Relaxed crystal structures

LaRuSiN (P4/nmm), relaxed in r2SCAN:
{"group": "P4/nmm", "origin": 2, "cell": {"a": 4.042, "c": 8.143}, "sites": [["La", "2c", 0.25, 0.25, 0.3389], ["Ru", "2a", 0.75, 0.25, 0], ["Si", "2c", 0.25, 0.25, 0.8525], ["N", "2c", 0.25, 0.25, 0.6346]]}

LaRuSiN (P4/nmm), relaxed in r2SCAN:
{"group": "P4/nmm", "origin": 2, "cell": {"a": 4.275, "c": 8.22}, "sites": [["La", "2c", 0.25, 0.25, 0.3656], ["Ru", "2a", 0.75, 0.25, 0], ["Si", "2c", 0.25, 0.25, 0.8897], ["N", "2b", 0.75, 0.25, 0.5]]}

ThRuSiN (P4/nmm), relaxed in r2SCAN:
{"group": "P4/nmm", "origin": 2, "cell": {"a": 4.205, "c": 8.027}, "sites": [["Th", "2c", 0.25, 0.25, 0.3625], ["Ru", "2a", 0.75, 0.25, 0], ["Si", "2c", 0.25, 0.25, 0.8781], ["N", "2b", 0.75, 0.25, 0.5]]}
